Relaxed structures: Fm-3m ZrC(100) on Im-3m W(100)

8 cells of ZrC(100) on 9 of W(100), with [010] along [001]; the film is strained by +0.7% and +0.7% in the plane and −0.1% along its normal. The learned potential PET-MAD placed the film on the substrate, for up to three pairs of terminations. DFT then relaxed up to 6 Å on each side of the interface, with the rest of the substrate held and the rest of the film rigid, and the same atoms of each slab alone.

The interface (40 C, 72 W and 40 Zr atoms), relaxed in r2SCAN+rVV10:
152
Lattice="9.4765 0 0 0 9.4765 0 0 0 35.84" pbc="T T F"
W 1.586 1.579 6.679
W 4.745 1.579 6.679
W 7.904 1.579 6.679
W 1.586 4.738 6.679
W 4.745 4.738 6.679
W 7.904 4.738 6.679
W 1.586 7.897 6.679
W 4.745 7.897 6.679
W 7.904 7.897 6.679
W 0.002 0.001 8.074
W 3.161 0.001 8.074
W 6.32 0.001 8.074
W 0.002 3.159 8.074
W 3.161 3.159 8.074
W 6.32 3.159 8.074
W 0.002 6.318 8.074
W 3.161 6.318 8.074
W 6.32 6.318 8.074
W 1.58 1.579 9.725
W 4.739 1.579 9.725
W 7.898 1.579 9.725
W 1.58 4.738 9.725
W 4.739 4.738 9.725
W 7.898 4.738 9.725
W 1.58 7.897 9.725
W 4.739 7.897 9.725
W 7.898 7.897 9.725
W 0 0 11.268
W 3.159 0 11.268
W 6.318 0 11.268
W 0 3.159 11.268
W 3.159 3.159 11.268
W 6.318 3.159 11.268
W 0 6.318 11.268
W 3.159 6.318 11.268
W 6.318 6.318 11.268
W 7.889 1.572 12.835
W 1.585 1.575 12.859
W 4.738 1.569 12.869
W 1.585 4.745 12.854
W 4.733 4.741 12.87
W 7.892 4.744 12.859
W 1.582 7.892 12.87
W 4.736 7.895 12.878
W 7.886 7.897 12.869
W 0.009 3.168 14.381
W 3.165 3.16 14.409
W 6.303 3.151 14.41
W 0.001 6.325 14.409
W 3.172 6.331 14.443
W 6.307 6.332 14.445
W 3.173 9.466 14.445
W 6.3 9.46 14.448
W 9.469 9.463 14.41
W 7.894 1.577 15.883
W 1.558 1.623 15.986
W 1.587 4.747 15.988
W 4.697 4.72 16.039
W 7.94 4.718 15.986
W 1.561 7.856 16.04
W 4.763 1.571 16.061
W 4.739 7.899 16.118
W 7.888 7.923 16.062
W 0.088 0.135 17.537
W 2.871 0.072 17.517
W 6.452 3.248 17.536
W 6.387 6.03 17.517
W 3.108 3.112 17.568
W 9.455 3.138 17.57
W 9.428 6.269 17.568
W 6.414 0.098 17.683
W 3.136 6.296 17.655
C 7.917 1.6 18.142
C 1.551 4.711 18.339
C 6.166 4.503 19.441
C 1.343 9.326 19.441
C 3.658 2.182 19.713
C 8.498 6.818 19.713
Zr 1.456 2.059 19.764
Zr 3.874 4.549 19.828
Zr 8.375 4.617 19.764
C 3.68 6.84 19.787
Zr 1.389 7.035 19.828
C 6.056 9.217 19.804
Zr 5.921 2.049 19.896
Zr 8.365 9.082 19.896
Zr 6.021 6.928 19.994
Zr 3.768 9.182 19.995
C 6.09 2.143 22.143
C 1.312 2.152 22.089
C 3.699 4.496 22.136
C 8.467 4.473 22.089
C 1.335 6.86 22.136
C 8.459 9.251 22.143
Zr 3.677 2.167 22.168
Zr 6.096 4.473 22.204
Zr 3.67 6.831 22.172
C 6.08 6.85 22.156
Zr 8.482 6.838 22.168
C 3.689 9.241 22.156
Zr 1.312 9.257 22.204
Zr 6.095 9.256 22.203
Zr 8.452 2.137 22.268
Zr 1.335 4.496 22.266
Zr 1.336 2.128 24.501
C 3.705 2.128 24.501
Zr 6.074 2.128 24.501
C 8.443 2.128 24.501
C 1.336 4.497 24.501
Zr 3.705 4.497 24.501
C 6.074 4.497 24.501
Zr 8.443 4.497 24.501
Zr 1.336 6.866 24.501
C 3.705 6.866 24.501
Zr 6.074 6.866 24.501
C 8.443 6.866 24.501
C 1.336 9.235 24.501
Zr 3.705 9.235 24.501
C 6.074 9.235 24.501
Zr 8.443 9.235 24.501
Zr 3.703 2.129 26.816
Zr 8.442 2.129 26.816
Zr 1.334 4.498 26.816
Zr 6.072 4.498 26.816
Zr 3.703 6.867 26.816
Zr 8.442 6.867 26.816
Zr 1.334 9.236 26.816
Zr 6.072 9.236 26.816
C 1.333 2.127 26.852
C 6.072 2.127 26.852
C 3.702 4.496 26.852
C 8.441 4.496 26.852
C 1.333 6.865 26.852
C 6.072 6.865 26.852
C 3.702 9.234 26.852
C 8.441 9.234 26.852
Zr 1.332 2.127 29.099
Zr 6.071 2.127 29.099
Zr 3.702 4.496 29.099
Zr 8.44 4.496 29.099
Zr 1.332 6.865 29.099
Zr 6.071 6.865 29.099
Zr 3.702 9.234 29.099
Zr 8.44 9.234 29.099
C 3.706 2.126 29.172
C 8.444 2.126 29.172
C 1.336 4.495 29.172
C 6.075 4.495 29.172
C 3.706 6.864 29.172
C 8.444 6.864 29.172
C 1.336 9.233 29.172
C 6.075 9.233 29.172

The strained slab of Fm-3m ZrC(100) alone (40 C and 40 Zr atoms), relaxed in r2SCAN+rVV10:
80
Lattice="9.4765 0 0 0 9.4765 0 0 0 22.4" pbc="T T F"
C 3.694 2.116 6.548
C 8.432 2.116 6.548
C 1.325 4.486 6.548
C 6.063 4.486 6.548
C 3.694 6.855 6.548
C 8.432 6.855 6.548
C 1.325 9.224 6.548
C 6.063 9.224 6.548
Zr 1.324 2.117 6.599
Zr 6.062 2.117 6.599
Zr 3.693 4.486 6.599
Zr 8.431 4.486 6.599
Zr 1.324 6.855 6.599
Zr 6.062 6.855 6.599
Zr 3.693 9.224 6.599
Zr 8.431 9.224 6.599
C 1.324 2.117 8.839
C 6.062 2.117 8.839
C 3.693 4.486 8.839
C 8.431 4.486 8.839
C 1.324 6.855 8.839
C 6.062 6.855 8.839
C 3.693 9.224 8.839
C 8.431 9.224 8.839
Zr 3.693 2.117 8.869
Zr 8.431 2.117 8.869
Zr 1.324 4.486 8.869
Zr 6.062 4.486 8.869
Zr 3.693 6.855 8.869
Zr 8.431 6.855 8.869
Zr 1.324 9.224 8.869
Zr 6.062 9.224 8.869
Zr 1.324 2.117 11.201
C 3.693 2.117 11.201
Zr 6.062 2.117 11.201
C 8.431 2.117 11.201
C 1.324 4.486 11.201
Zr 3.693 4.486 11.201
C 6.062 4.486 11.201
Zr 8.431 4.486 11.201
Zr 1.324 6.855 11.201
C 3.693 6.855 11.201
Zr 6.062 6.855 11.201
C 8.431 6.855 11.201
C 1.324 9.224 11.201
Zr 3.693 9.224 11.201
C 6.062 9.224 11.201
Zr 8.431 9.224 11.201
Zr 3.692 2.118 13.516
Zr 8.43 2.118 13.516
Zr 1.323 4.487 13.516
Zr 6.061 4.487 13.516
Zr 3.692 6.856 13.516
Zr 8.43 6.856 13.516
Zr 1.323 9.226 13.516
Zr 6.061 9.226 13.516
C 1.322 2.116 13.552
C 6.06 2.116 13.552
C 3.691 4.485 13.552
C 8.429 4.485 13.552
C 1.322 6.854 13.552
C 6.06 6.854 13.552
C 3.691 9.223 13.552
C 8.429 9.223 13.552
Zr 1.321 2.116 15.799
Zr 6.059 2.116 15.799
Zr 3.69 4.485 15.799
Zr 8.428 4.485 15.799
Zr 1.321 6.854 15.799
Zr 6.059 6.854 15.799
Zr 3.69 9.223 15.799
Zr 8.428 9.223 15.799
C 3.694 2.115 15.872
C 8.432 2.115 15.872
C 1.325 4.484 15.872
C 6.063 4.484 15.872
C 3.694 6.853 15.872
C 8.432 6.853 15.872
C 1.325 9.222 15.872
C 6.063 9.222 15.872
